Relaxed point defects in Th3Ni3Sb4 (I-43d)

Each is one defect in a periodic cell, named by the atoms that it adds and removes. Nearby atoms may have rearranged, and its site needn't be the most stable one. Unless it was free, the lattice is the bulk crystal's, which may come from another functional.

One interstitial Sb atom (Ni18Sb25Th18, charge +3), loosely relaxed in r2SCAN:
61
Lattice="0 0 -9.6166 0 9.6166 0 14.4249 4.8083 -4.8083" pbc="T T T"
Sb 13.623 8.848 -13.672
Th 14.383 12.026 -13.281
Sb 11.217 12.797 -12.834
Ni 13.136 4.805 -12.057
Th 8.405 4.832 -12.036
Th 10.796 9.622 -12.036
Sb 11.226 6.441 -11.274
Sb 7.992 7.99 -11.249
Th 4.859 6.99 -10.961
Th 14.386 7.235 -10.877
Ni 9.66 12.072 -10.821
Sb 5.568 3.924 -10.367
Sb 13.603 10.388 -10.433
Ni 12.035 8.393 -9.658
Sb 4.791 9.75 -9.726
Th 11.971 13.217 -9.659
Ni 7.187 6.021 -9.618
Ni 2.483 8.52 -9.6
Th 7.48 10.973 -9.563
Th 2.383 3.968 -9.489
Sb 0.743 0.758 -8.811
Sb 8.857 4.117 -8.833
Sb 10.467 10.374 -8.824
Th 9.624 7.246 -8.446
Ni 14.33 11.89 -8.426
Ni 4.882 2.451 -8.3
Sb 12.728 6.474 -8
Sb 3.182 6.584 -7.936
Sb 6.481 7.947 -7.93
Th 5.977 4.788 -7.224
Ni 10.789 4.834 -7.207
Ni 1.185 4.914 -7.187
Ni 8.407 9.607 -7.213
Th 13.189 9.619 -7.214
Th 3.485 9.699 -6.974
Sb 3.138 3.241 -6.417
Sb 6.455 11.249 -6.409
Sb 12.659 12.739 -6.436
Ni 4.809 7.284 -5.998
Th 9.575 12.03 -5.985
Sb 0.661 8.815 -5.711
Sb 8.817 5.609 -5.595
Sb 10.366 8.845 -5.584
Ni 2.321 1.222 -4.789
Ni 7.21 3.624 -4.806
Th 11.995 6.021 -4.821
Th 2.389 6.072 -4.828
Th 7.196 8.452 -4.769
Ni 11.999 10.797 -4.81
Sb 5.573 5.571 -4.094
Sb 4.004 8.87 -3.926
Th 4.835 2.425 -3.662
Ni 9.616 7.212 -3.617
Sb 1.531 3.275 -3.286
Sb 7.974 11.264 -3.161
Th 0.806 9.434 -2.644
Ni 3.58 4.785 -2.451
Ni 6.045 9.608 -2.379
Sb 1.628 6.513 -1.647
Sb 2.756 1.458 -1.349
Ni 0.15 2.38 -1.222

One interstitial Sb atom (Ni18Sb25Th18, charge -1), loosely relaxed in r2SCAN:
61
Lattice="0 0 -9.6166 0 9.6166 0 14.4249 4.8083 -4.8083" pbc="T T T"
Sb 13.593 9.178 -13.654
Sb 14.106 6.335 -13.277
Sb 11.199 12.816 -12.788
Th 8.384 4.792 -12.031
Th 10.809 9.637 -12.025
Ni 13.012 4.697 -11.781
Sb 8.026 7.978 -11.262
Sb 11.173 6.486 -11.198
Th 4.93 7.09 -10.911
Ni 9.623 12.026 -10.825
Th 14.391 7.355 -10.519
Sb 4.276 10.289 -10.518
Sb 5.562 3.948 -10.408
Sb 13.639 10.49 -10.388
Ni 2.81 7.976 -9.836
Th 2.362 3.479 -9.568
Ni 7.234 5.969 -9.647
Ni 11.987 8.482 -9.57
Th 7.267 10.791 -9.627
Th 11.993 13.228 -9.585
Sb 1.827 9.986 -9.09
Sb 8.802 4.024 -8.869
Sb 10.372 10.416 -8.838
Th 9.602 7.221 -8.458
Ni 4.896 2.329 -8.434
Th 0.076 7.42 -8.381
Sb 3.22 6.339 -7.951
Sb 6.486 7.914 -8.008
Sb 12.753 6.479 -7.918
Th 5.932 4.742 -7.254
Ni 10.757 4.803 -7.275
Ni 1.185 4.865 -7.167
Ni 8.417 9.596 -7.229
Th 13.186 9.708 -7.222
Th 3.886 9.523 -7.097
Sb 3.141 3.094 -6.439
Sb 6.499 11.234 -6.445
Sb 12.814 12.863 -6.416
Ni 4.883 7.123 -5.991
Ni 14.222 7.453 -6.016
Th 9.617 12.054 -6.032
Sb 8.623 5.537 -5.656
Sb 0.766 8.906 -5.594
Sb 10.36 8.916 -5.607
Th 11.602 6.002 -4.963
Ni 2.443 1.161 -4.79
Ni 7.178 3.546 -4.804
Th 2.411 5.974 -4.809
Th 7.231 8.395 -4.818
Ni 11.963 10.973 -4.849
Sb 5.581 5.497 -4.061
Sb 4.066 8.78 -4.001
Ni 9.541 7.229 -3.654
Th 4.812 2.348 -3.626
Ni 0.032 7.282 -3.604
Sb 8.009 11.237 -3.206
Sb 1.652 3.147 -3.088
Ni 6.135 9.549 -2.49
Ni 3.624 4.723 -2.433
Th 1.242 9.587 -2.429
Sb 1.642 6.334 -1.684

One interstitial Sb atom (Ni18Sb25Th18, charge +2, atomic moments summing to 0.8 μB), loosely relaxed in r2SCAN:
61
Lattice="0 0 -9.6166 0 9.6166 0 14.4249 4.8083 -4.8083" pbc="T T T"
Sb 12.66 8.081 -13.046
Sb 11.266 12.666 -12.78
Th 8.429 4.761 -12.035
Ni 13.241 4.774 -11.956
Th 10.516 9.664 -11.872
Sb 11.208 6.304 -11.158
Sb 7.963 7.904 -11.233
Th 4.871 7.144 -10.796
Ni 9.589 12.044 -10.806
Sb 13.686 10.337 -10.51
Sb 5.709 4.004 -10.414
Sb 4.101 10.272 -10.407
Th 2.718 3.403 -9.649
Sb 0.08 4.743 -9.575
Ni 7.265 5.981 -9.583
Ni 2.43 8.38 -9.629
Ni 11.988 8.365 -9.643
Th 7.219 10.762 -9.585
Th 12.045 13.122 -9.609
Sb 0.795 0.85 -8.861
Sb 8.84 3.99 -8.831
Sb 10.315 10.364 -8.785
Ni 4.901 2.319 -8.408
Th 9.618 7.158 -8.362
Th 0.088 7.432 -8.267
Sb 12.799 6.348 -7.992
Sb 3.239 6.413 -7.996
Sb 6.449 7.932 -7.962
Th 13.115 9.526 -7.465
Ni 10.838 4.683 -7.266
Th 6.034 4.747 -7.197
Ni 1.308 4.804 -7.236
Th 3.642 9.563 -7.205
Ni 8.401 9.556 -7.177
Sb 12.834 12.651 -6.494
Sb 3.208 3.121 -6.448
Sb 6.469 11.182 -6.405
Ni 4.849 7.166 -5.997
Th 9.633 11.952 -5.987
Th 0.075 2.334 -5.913
Sb 8.83 5.51 -5.585
Sb 10.417 8.795 -5.584
Sb 0.825 8.808 -5.496
Th 11.988 5.649 -4.908
Th 2.445 5.924 -4.858
Ni 2.465 1.153 -4.8
Ni 7.232 3.556 -4.816
Th 7.247 8.355 -4.8
Ni 12.139 10.715 -4.841
Sb 5.604 5.527 -4.036
Sb 4.053 8.78 -4.031
Th 4.819 2.355 -3.627
Ni 0.053 7.102 -3.612
Ni 9.708 7.15 -3.595
Sb 1.696 3.139 -3.182
Sb 7.918 11.236 -3.186
Ni 3.644 4.775 -2.392
Ni 6.028 9.547 -2.413
Th 1.2 9.614 -2.375
Sb 1.748 6.465 -1.715
Ni 0.092 2.357 -1.292

One interstitial Sb atom (Ni18Sb25Th18, charge +4, atomic moments summing to 0.9 μB), loosely relaxed in r2SCAN:
61
Lattice="0 0 -9.6166 0 9.6166 0 14.4249 4.8083 -4.8083" pbc="T T T"
Sb 13.6 8.87 -13.657
Th 14.373 12.042 -13.263
Sb 11.217 12.809 -12.835
Th 8.409 4.835 -12.049
Ni 13.151 4.818 -12.045
Th 10.798 9.628 -12.041
Sb 11.226 6.448 -11.272
Sb 7.993 7.987 -11.246
Th 4.859 6.946 -10.981
Th 14.376 7.239 -10.865
Ni 9.658 12.077 -10.828
Sb 5.56 3.903 -10.382
Sb 13.602 10.408 -10.42
Ni 12.036 8.402 -9.652
Sb 4.834 9.645 -9.664
Ni 7.181 6.013 -9.624
Ni 2.478 8.517 -9.622
Th 7.5 10.964 -9.596
Th 11.969 13.229 -9.649
Th 2.32 3.999 -9.495
Sb 0.746 0.767 -8.821
Sb 8.85 4.12 -8.845
Sb 10.467 10.375 -8.828
Th 9.634 7.248 -8.452
Ni 4.801 2.361 -8.363
Ni 14.344 11.957 -8.432
Sb 12.738 6.479 -7.996
Sb 3.179 6.576 -7.936
Sb 6.505 7.913 -7.902
Th 5.961 4.771 -7.242
Ni 10.787 4.84 -7.211
Ni 1.176 4.923 -7.18
Ni 8.399 9.613 -7.22
Th 13.191 9.628 -7.209
Th 3.445 9.675 -6.954
Sb 3.128 3.233 -6.437
Sb 6.443 11.238 -6.448
Sb 12.672 12.757 -6.435
Ni 4.807 7.272 -6.003
Th 9.578 12.038 -6.007
Sb 0.66 8.823 -5.652
Sb 8.814 5.612 -5.608
Sb 10.363 8.857 -5.589
Ni 2.312 1.211 -4.752
Ni 7.203 3.62 -4.843
Th 11.996 6.028 -4.817
Th 2.381 6.067 -4.818
Th 7.201 8.453 -4.762
Ni 11.998 10.817 -4.813
Sb 5.571 5.564 -4.117
Sb 4.014 8.864 -3.917
Th 4.842 2.429 -3.715
Ni 9.609 7.217 -3.62
Sb 1.528 3.263 -3.264
Sb 7.972 11.265 -3.179
Th 0.834 9.485 -2.574
Ni 3.576 4.757 -2.46
Ni 6.043 9.605 -2.358
Sb 1.619 6.523 -1.656
Sb 2.927 1.483 -1.316
Ni 0.151 2.402 -1.199

Th in place of one Ni atom (Ni17Sb24Th19, charge +2, atomic moments summing to 1.3 μB), loosely relaxed in r2SCAN:
60
Lattice="0 0 -9.6166 0 9.6166 0 14.4249 4.8083 -4.8083" pbc="T T T"
Sb 13.658 8.835 -13.65
Sb 11.259 12.797 -12.793
Th 8.384 4.807 -12.031
Ni 13.227 4.803 -12.023
Th 10.866 9.613 -12.029
Sb 11.266 6.429 -11.26
Sb 7.967 7.98 -11.204
Th 4.734 7.204 -10.885
Ni 9.6 12.07 -10.902
Sb 5.523 4.055 -10.401
Sb 3.998 10.377 -10.392
Sb 13.66 10.391 -10.406
Th 7.145 10.935 -9.78
Ni 7.209 5.94 -9.681
Ni 12.085 8.383 -9.652
Th 2.366 3.607 -9.617
Ni 2.396 8.406 -9.634
Th 12.056 13.262 -9.641
Sb 10.559 10.484 -9.017
Sb 8.814 3.986 -8.855
Sb 0.771 0.763 -8.848
Ni 4.737 2.43 -8.452
Th 9.673 7.071 -8.528
Th 0 7.203 -8.414
Sb 6.238 7.813 -8.103
Sb 3.128 6.44 -7.995
Sb 12.802 6.443 -7.968
Ni 1.179 4.809 -7.225
Th 5.896 4.815 -7.223
Ni 10.788 4.807 -7.22
Th 3.553 9.62 -7.22
Th 8.343 9.634 -7.223
Th 13.221 9.622 -7.222
Sb 12.802 12.792 -6.465
Sb 3.126 3.193 -6.447
Sb 6.221 11.44 -6.343
Th 0.006 2.409 -6.02
Ni 4.745 7.192 -5.99
Th 9.677 12.164 -5.921
Sb 8.821 5.635 -5.595
Sb 0.776 8.845 -5.592
Sb 10.551 8.752 -5.422
Ni 2.393 1.214 -4.809
Ni 7.216 3.683 -4.762
Th 2.375 5.999 -4.815
Th 12.055 5.963 -4.79
Ni 12.086 10.85 -4.786
Th 7.143 8.286 -4.652
Sb 3.991 8.862 -4.052
Sb 5.521 5.564 -4.038
Th 4.735 2.418 -3.552
Ni 0.004 7.211 -3.622
Ni 9.598 7.155 -3.535
Sb 1.585 3.171 -3.175
Sb 7.965 11.251 -3.239
Ni 3.556 4.804 -2.41
Th 1.174 9.611 -2.408
Ni 5.999 9.617 -2.418
Sb 1.59 6.432 -1.638
Ni 0.001 2.399 -1.192

Th in place of one Ni atom (Ni17Sb24Th19, charge +4), loosely relaxed in r2SCAN:
60
Lattice="0 0 -9.6166 0 9.6166 0 14.4249 4.8083 -4.8083" pbc="T T T"
Sb 13.648 8.832 -13.656
Sb 11.26 12.796 -12.781
Th 8.367 4.808 -12.03
Ni 13.23 4.802 -12.019
Th 10.868 9.609 -12.027
Sb 11.268 6.429 -11.269
Sb 7.97 7.988 -11.184
Th 4.727 7.201 -10.881
Ni 9.577 12.068 -10.914
Sb 5.521 4.058 -10.393
Sb 3.981 10.372 -10.394
Sb 13.648 10.397 -10.41
Th 7.098 10.94 -9.83
Ni 7.215 5.938 -9.665
Th 2.36 3.605 -9.616
Ni 2.399 8.398 -9.628
Ni 12.068 8.386 -9.642
Th 12.066 13.268 -9.646
Sb 10.52 10.486 -9.032
Sb 0.776 0.76 -8.851
Sb 8.814 3.958 -8.855
Ni 4.747 2.42 -8.453
Th 9.704 7.019 -8.547
Th 0.002 7.204 -8.418
Sb 6.288 7.83 -8.082
Sb 3.142 6.444 -7.997
Sb 12.816 6.438 -7.967
Ni 1.181 4.816 -7.227
Th 5.9 4.815 -7.224
Ni 10.792 4.812 -7.22
Th 3.544 9.622 -7.217
Th 13.227 9.617 -7.226
Th 8.404 9.661 -7.211
Sb 3.135 3.19 -6.45
Sb 12.815 12.789 -6.474
Sb 6.25 11.433 -6.35
Th 0.006 2.412 -6.022
Ni 4.755 7.203 -5.991
Ni 14.419 7.207 -5.997
Th 9.719 12.234 -5.889
Sb 8.816 5.658 -5.596
Sb 0.776 8.847 -5.592
Sb 10.527 8.737 -5.41
Ni 2.391 1.223 -4.808
Ni 7.229 3.691 -4.769
Th 12.067 5.947 -4.786
Th 2.368 6.004 -4.817
Ni 12.077 10.848 -4.793
Th 7.098 8.266 -4.615
Sb 3.973 8.865 -4.051
Sb 5.513 5.553 -4.046
Th 4.718 2.419 -3.556
Ni 0.001 7.205 -3.629
Ni 9.586 7.15 -3.528
Sb 7.963 11.245 -3.268
Sb 1.582 3.174 -3.171
Ni 3.562 4.806 -2.406
Th 1.175 9.61 -2.408
Ni 5.993 9.611 -2.422
Sb 1.591 6.431 -1.639

Th in place of one Ni atom (Ni17Sb24Th19, charge +3, atomic moments summing to 0.7 μB), loosely relaxed in r2SCAN:
60
Lattice="0 0 -9.6166 0 9.6166 0 14.4249 4.8083 -4.8083" pbc="T T T"
Sb 13.655 8.834 -13.658
Sb 11.266 12.794 -12.785
Th 8.367 4.807 -12.029
Ni 13.233 4.803 -12.022
Th 10.873 9.613 -12.027
Sb 11.274 6.432 -11.27
Sb 7.965 7.983 -11.208
Th 4.733 7.2 -10.886
Ni 9.59 12.079 -10.909
Sb 5.52 4.054 -10.398
Sb 3.989 10.376 -10.391
Sb 13.655 10.4 -10.408
Th 7.113 10.925 -9.793
Ni 7.211 5.938 -9.675
Th 2.359 3.609 -9.617
Ni 2.396 8.402 -9.635
Ni 12.076 8.387 -9.645
Th 12.061 13.274 -9.643
Sb 10.544 10.498 -9.04
Sb 0.775 0.762 -8.851
Sb 8.808 3.968 -8.85
Th 9.687 7.041 -8.556
Ni 4.736 2.428 -8.45
Th 0.004 7.206 -8.414
Sb 6.272 7.813 -8.083
Sb 3.137 6.443 -7.997
Sb 12.804 6.444 -7.967
Ni 1.179 4.815 -7.224
Th 5.894 4.814 -7.224
Ni 10.785 4.811 -7.22
Th 3.55 9.623 -7.218
Th 8.393 9.644 -7.214
Th 13.226 9.619 -7.226
Sb 12.804 12.788 -6.47
Sb 3.127 3.19 -6.445
Sb 6.244 11.442 -6.356
Th 0.007 2.413 -6.02
Ni 4.744 7.194 -5.993
Th 9.695 12.205 -5.887
Sb 8.813 5.651 -5.598
Sb 0.777 8.846 -5.591
Sb 10.549 8.73 -5.398
Ni 2.393 1.217 -4.806
Ni 7.22 3.686 -4.762
Th 12.064 5.947 -4.79
Th 2.367 5.999 -4.815
Ni 12.083 10.847 -4.793
Th 7.116 8.283 -4.647
Sb 3.98 8.861 -4.053
Sb 5.513 5.561 -4.045
Ni 0.002 7.209 -3.625
Th 4.731 2.42 -3.55
Ni 9.595 7.143 -3.528
Sb 1.583 3.172 -3.176
Sb 7.964 11.244 -3.24
Ni 3.556 4.805 -2.408
Th 1.174 9.611 -2.408
Ni 5.991 9.615 -2.42
Sb 1.588 6.432 -1.638
Ni -0.001 2.398 -1.192

Th in place of one Ni atom (Ni17Sb24Th19, charge -1, atomic moments summing to 0.7 μB), loosely relaxed in r2SCAN:
60
Lattice="0 0 -9.6166 0 9.6166 0 14.4249 4.8083 -4.8083" pbc="T T T"
Sb 13.678 8.837 -13.652
Sb 11.279 12.798 -12.797
Th 8.417 4.803 -12.029
Ni 13.249 4.808 -12.029
Th 10.863 9.612 -12.045
Sb 11.283 6.43 -11.257
Sb 7.986 7.979 -11.227
Th 4.773 7.212 -10.869
Ni 9.638 12.072 -10.902
Sb 5.535 4.054 -10.405
Sb 4.031 10.38 -10.385
Sb 13.684 10.39 -10.412
Ni 7.209 5.943 -9.693
Ni 12.12 8.38 -9.677
Th 7.216 10.911 -9.699
Th 2.385 3.608 -9.621
Ni 2.408 8.41 -9.635
Th 12.07 13.264 -9.634
Sb 10.637 10.495 -9.035
Sb 8.832 3.994 -8.86
Sb 0.788 0.766 -8.845
Ni 4.732 2.449 -8.451
Th 9.624 7.11 -8.511
Th 0.011 7.207 -8.416
Sb 6.245 7.822 -8.084
Sb 3.136 6.431 -7.994
Sb 12.797 6.448 -7.976
Th 8.429 9.663 -7.265
Ni 1.196 4.799 -7.227
Th 5.923 4.81 -7.217
Ni 10.792 4.803 -7.22
Th 3.603 9.617 -7.219
Th 13.194 9.625 -7.225
Sb 12.794 12.793 -6.456
Sb 3.138 3.194 -6.444
Sb 6.218 11.43 -6.344
Th 0.02 2.405 -6.017
Ni 4.744 7.168 -5.984
Th 9.621 12.112 -5.937
Sb 8.832 5.628 -5.586
Sb 0.798 8.846 -5.592
Sb 10.587 8.753 -5.436
Ni 2.411 1.206 -4.804
Th 2.396 5.992 -4.809
Th 12.06 5.978 -4.797
Ni 12.107 10.851 -4.781
Ni 7.217 3.68 -4.745
Th 7.211 8.31 -4.715
Sb 5.534 5.567 -4.022
Sb 4.022 8.851 -4.049
Th 4.77 2.411 -3.552
Ni 0.022 7.217 -3.616
Ni 9.623 7.157 -3.535
Sb 1.598 3.168 -3.177
Sb 7.981 11.251 -3.206
Ni 3.56 4.803 -2.405
Th 1.186 9.609 -2.404
Ni 6.019 9.621 -2.41
Sb 1.603 6.434 -1.637
Ni 0.017 2.395 -1.201

Th in place of one Sb atom (Ni18Sb23Th19, charge +1, atomic moments summing to 1.4 μB), loosely relaxed in r2SCAN:
60
Lattice="0 0 -9.6166 0 9.6166 0 14.4249 4.8083 -4.8083" pbc="T T T"
Sb 13.675 8.797 -13.684
Th 14.382 11.983 -13.214
Sb 11.218 12.784 -12.772
Ni 13.205 4.859 -12.065
Th 8.408 4.8 -12.029
Th 10.784 9.615 -12.02
Sb 11.195 6.432 -11.221
Sb 7.977 7.984 -11.244
Th 4.836 7.209 -10.826
Ni 9.609 12.012 -10.809
Th 14.297 7.264 -10.629
Sb 5.615 4.023 -10.421
Sb 3.965 10.394 -10.36
Sb 13.632 10.422 -10.398
Th 2.46 3.802 -9.762
Ni 7.224 5.995 -9.629
Ni 2.384 8.398 -9.586
Ni 12.01 8.438 -9.594
Th 7.194 10.791 -9.617
Th 12 13.211 -9.591
Sb 8.826 4.023 -8.841
Sb 10.354 10.391 -8.836
Th 1.025 1.041 -8.582
Ni 4.804 2.405 -8.447
Th 9.613 7.202 -8.405
Ni 14.406 12.022 -8.42
Sb 3.168 6.429 -7.973
Sb 6.479 7.921 -7.986
Sb 12.763 6.451 -7.93
Ni 1.172 4.769 -7.225
Th 6.002 4.766 -7.224
Ni 10.822 4.792 -7.214
Th 3.834 9.532 -7.151
Ni 8.4 9.605 -7.206
Th 13.19 9.647 -7.224
Sb 3.086 3.095 -6.543
Sb 6.471 11.253 -6.438
Sb 12.804 12.812 -6.412
Ni 4.834 7.164 -6.007
Th 9.622 12.026 -5.999
Sb 0.761 8.872 -5.656
Sb 8.838 5.575 -5.582
Sb 10.376 8.848 -5.579
Ni 2.426 1.183 -4.846
Ni 7.219 3.593 -4.812
Th 2.392 5.98 -4.824
Th 12.024 6.012 -4.782
Th 7.217 8.406 -4.795
Ni 12.013 10.821 -4.812
Sb 5.581 5.556 -4.054
Sb 4.024 8.809 -4.013
Th 4.799 2.379 -3.641
Ni 9.618 7.22 -3.602
Sb 1.634 3.197 -3.21
Sb 7.968 11.238 -3.174
Th 1.192 9.618 -2.488
Ni 3.621 4.821 -2.441
Ni 5.986 9.609 -2.398
Sb 1.619 6.479 -1.673
Ni 0.065 2.356 -1.215

Th in place of one Sb atom (Ni18Sb23Th19, charge +3, atomic moments summing to 1.3 μB), loosely relaxed in r2SCAN:
60
Lattice="0 0 -9.6166 0 9.6166 0 14.4249 4.8083 -4.8083" pbc="T T T"
Sb 13.672 8.776 -13.664
Th 14.39 11.964 -13.234
Sb 11.227 12.786 -12.788
Ni 13.234 4.868 -12.069
Th 8.395 4.8 -12.029
Th 10.78 9.618 -12.014
Sb 11.214 6.442 -11.231
Sb 7.978 7.977 -11.244
Th 4.84 7.209 -10.831
Ni 9.617 12.019 -10.814
Th 14.298 7.294 -10.611
Sb 5.612 4.024 -10.416
Sb 3.968 10.389 -10.366
Sb 13.628 10.43 -10.393
Th 2.479 3.833 -9.741
Ni 7.218 5.995 -9.625
Ni 2.365 8.43 -9.566
Ni 12.02 8.438 -9.592
Th 7.205 10.792 -9.623
Th 11.997 13.212 -9.594
Sb 8.83 4.029 -8.848
Sb 10.361 10.393 -8.834
Th 1.027 1.017 -8.629
Ni 4.79 2.384 -8.445
Th 9.607 7.206 -8.405
Ni 14.415 12.02 -8.426
Sb 3.173 6.441 -7.973
Sb 6.481 7.927 -7.992
Sb 12.759 6.439 -7.922
Ni 1.172 4.785 -7.221
Th 5.998 4.772 -7.228
Ni 10.817 4.785 -7.214
Ni 8.404 9.604 -7.205
Th 13.195 9.651 -7.217
Th 3.839 9.51 -7.138
Sb 3.082 3.088 -6.539
Sb 6.465 11.254 -6.451
Sb 12.802 12.807 -6.42
Ni 4.832 7.181 -6.006
Th 9.623 12.019 -6.007
Sb 0.77 8.879 -5.667
Sb 8.814 5.566 -5.591
Sb 10.377 8.844 -5.576
Ni 2.417 1.178 -4.848
Ni 7.211 3.585 -4.822
Th 2.404 5.988 -4.824
Th 11.95 6.01 -4.798
Th 7.219 8.404 -4.791
Ni 12.03 10.808 -4.809
Sb 5.575 5.553 -4.054
Sb 4.029 8.813 -4.012
Th 4.813 2.38 -3.634
Ni 9.613 7.213 -3.598
Sb 1.65 3.176 -3.193
Sb 7.973 11.241 -3.177
Th 1.177 9.603 -2.478
Ni 3.614 4.816 -2.435
Ni 5.986 9.609 -2.396
Sb 1.623 6.492 -1.673
Ni 0.07 2.364 -1.19

Th in place of one Sb atom (Ni18Sb23Th19, charge -1, atomic moments summing to 1.5 μB), loosely relaxed in r2SCAN:
60
Lattice="0 0 -9.6166 0 9.6166 0 14.4249 4.8083 -4.8083" pbc="T T T"
Sb 13.682 8.816 -13.672
Sb 11.223 12.78 -12.766
Th 8.412 4.803 -12.031
Ni 13.167 4.836 -12.031
Th 10.791 9.617 -12.016
Sb 11.194 6.44 -11.216
Sb 7.982 7.988 -11.245
Th 4.836 7.192 -10.848
Ni 9.607 12.011 -10.807
Th 14.31 7.256 -10.626
Sb 5.614 4.011 -10.421
Sb 3.979 10.363 -10.37
Sb 13.624 10.43 -10.397
Th 2.431 3.805 -9.744
Ni 7.233 5.992 -9.632
Ni 2.391 8.372 -9.605
Ni 11.985 8.446 -9.59
Th 7.187 10.798 -9.622
Th 12.003 13.22 -9.589
Sb 8.825 4.024 -8.842
Sb 10.349 10.396 -8.833
Th 1.041 1.067 -8.579
Ni 4.807 2.391 -8.457
Th 0.011 7.235 -8.394
Th 9.61 7.202 -8.403
Ni 14.399 12.022 -8.407
Sb 3.201 6.417 -7.994
Sb 6.477 7.924 -7.992
Sb 12.741 6.462 -7.934
Ni 1.174 4.784 -7.206
Th 5.99 4.759 -7.236
Ni 10.812 4.789 -7.206
Th 3.787 9.498 -7.186
Ni 8.4 9.602 -7.208
Th 13.202 9.655 -7.221
Sb 3.095 3.081 -6.537
Sb 6.465 11.237 -6.44
Sb 12.801 12.817 -6.405
Ni 4.854 7.156 -6.012
Th 9.621 12.026 -5.994
Sb 8.842 5.577 -5.578
Sb 0.753 8.883 -5.634
Sb 10.38 8.855 -5.58
Ni 2.436 1.171 -4.839
Ni 7.22 3.589 -4.815
Th 2.392 5.983 -4.838
Th 12.025 6.022 -4.769
Th 7.214 8.399 -4.805
Ni 12.014 10.831 -4.817
Sb 5.583 5.545 -4.067
Sb 4.026 8.803 -4.023
Th 4.789 2.368 -3.642
Ni 9.616 7.224 -3.603
Sb 1.633 3.194 -3.201
Sb 7.97 11.24 -3.179
Ni 3.629 4.818 -2.462
Th 1.2 9.628 -2.409
Ni 6.002 9.603 -2.418
Sb 1.649 6.48 -1.692
Ni 0.012 2.388 -1.241

Th in place of one Sb atom (Ni18Sb23Th19, charge +2, atomic moments summing to 0.6 μB), loosely relaxed in r2SCAN:
60
Lattice="0 0 -9.6166 0 9.6166 0 14.4249 4.8083 -4.8083" pbc="T T T"
Sb 13.671 8.791 -13.678
Th 14.382 12 -13.229
Sb 11.229 12.785 -12.772
Ni 13.248 4.875 -12.087
Th 8.405 4.798 -12.03
Th 10.777 9.614 -12.019
Sb 11.2 6.428 -11.221
Sb 7.975 7.978 -11.248
Th 4.845 7.204 -10.828
Ni 9.612 12.016 -10.813
Th 14.286 7.272 -10.634
Sb 5.612 4.024 -10.415
Sb 3.975 10.394 -10.363
Sb 13.623 10.426 -10.398
Th 2.468 3.81 -9.749
Ni 7.219 5.993 -9.625
Ni 2.379 8.423 -9.572
Ni 12.019 8.438 -9.595
Th 7.202 10.788 -9.62
Th 11.995 13.213 -9.592
Sb 8.827 4.022 -8.842
Sb 10.356 10.394 -8.835
Th 1.049 1.035 -8.642
Ni 4.805 2.395 -8.439
Th 9.61 7.203 -8.411
Ni 14.414 12.021 -8.424
Sb 3.17 6.431 -7.972
Sb 6.477 7.927 -7.989
Sb 12.762 6.449 -7.927
Ni 1.166 4.779 -7.219
Th 6.004 4.769 -7.225
Ni 10.819 4.792 -7.214
Ni 8.401 9.604 -7.207
Th 13.184 9.652 -7.224
Th 3.832 9.515 -7.125
Sb 3.079 3.092 -6.539
Sb 6.469 11.251 -6.446
Sb 12.795 12.807 -6.419
Ni 4.829 7.174 -6.007
Th 9.623 12.023 -6
Sb 0.764 8.875 -5.662
Sb 8.832 5.572 -5.585
Sb 10.379 8.844 -5.579
Ni 2.425 1.181 -4.834
Ni 7.213 3.588 -4.819
Th 2.391 5.98 -4.828
Th 12.003 6.001 -4.786
Th 7.222 8.404 -4.792
Ni 12.019 10.816 -4.808
Sb 5.574 5.553 -4.053
Sb 4.027 8.809 -4.006
Th 4.806 2.383 -3.637
Ni 9.619 7.216 -3.602
Sb 1.634 3.184 -3.199
Sb 7.968 11.239 -3.176
Th 1.173 9.612 -2.476
Ni 3.61 4.818 -2.433
Ni 5.987 9.608 -2.4
Sb 1.619 6.486 -1.67
Ni 0.065 2.353 -1.192

Th in place of one Sb atom (Ni18Sb23Th19, charge +4, atomic moments summing to 0.6 μB), loosely relaxed in r2SCAN:
60
Lattice="0 0 -9.6166 0 9.6166 0 14.4249 4.8083 -4.8083" pbc="T T T"
Sb 13.672 8.763 -13.662
Th 14.378 11.942 -13.236
Sb 11.221 12.782 -12.792
Ni 13.237 4.874 -12.081
Th 8.392 4.799 -12.025
Th 10.776 9.62 -12.013
Sb 11.212 6.441 -11.226
Sb 7.976 7.979 -11.239
Th 4.844 7.215 -10.816
Ni 9.619 12.02 -10.812
Th 14.303 7.297 -10.615
Sb 5.61 4.027 -10.41
Sb 3.965 10.409 -10.36
Sb 13.628 10.427 -10.394
Th 2.488 3.854 -9.722
Ni 7.212 5.998 -9.625
Ni 2.382 8.417 -9.575
Ni 12.024 8.441 -9.593
Th 7.208 10.794 -9.618
Th 11.992 13.217 -9.6
Sb 8.83 4.03 -8.845
Sb 10.364 10.396 -8.832
Th 1.036 0.983 -8.687
Ni 4.793 2.392 -8.433
Th 9.608 7.206 -8.405
Ni 14.414 12.028 -8.439
Sb 3.165 6.456 -7.958
Sb 6.482 7.927 -7.987
Sb 12.76 6.433 -7.921
Ni 1.168 4.787 -7.221
Th 6.001 4.768 -7.217
Ni 10.819 4.783 -7.214
Ni 8.407 9.603 -7.205
Th 13.187 9.648 -7.216
Th 3.861 9.525 -7.125
Sb 3.07 3.096 -6.544
Sb 6.472 11.253 -6.444
Sb 12.801 12.806 -6.422
Ni 4.828 7.181 -5.999
Th 9.621 12.015 -6.008
Sb 0.78 8.883 -5.697
Sb 8.814 5.563 -5.585
Sb 10.378 8.838 -5.571
Ni 2.42 1.184 -4.855
Ni 7.21 3.587 -4.818
Th 2.402 5.992 -4.823
Th 11.937 5.999 -4.792
Th 7.221 8.406 -4.787
Ni 12.033 10.801 -4.805
Sb 5.573 5.557 -4.046
Sb 4.03 8.816 -4.01
Th 4.816 2.389 -3.634
Ni 9.613 7.214 -3.595
Sb 1.655 3.166 -3.183
Sb 7.97 11.243 -3.171
Th 1.18 9.592 -2.534
Ni 3.603 4.809 -2.434
Ni 5.979 9.61 -2.388
Sb 1.609 6.494 -1.676
Ni 0.071 2.359 -1.195
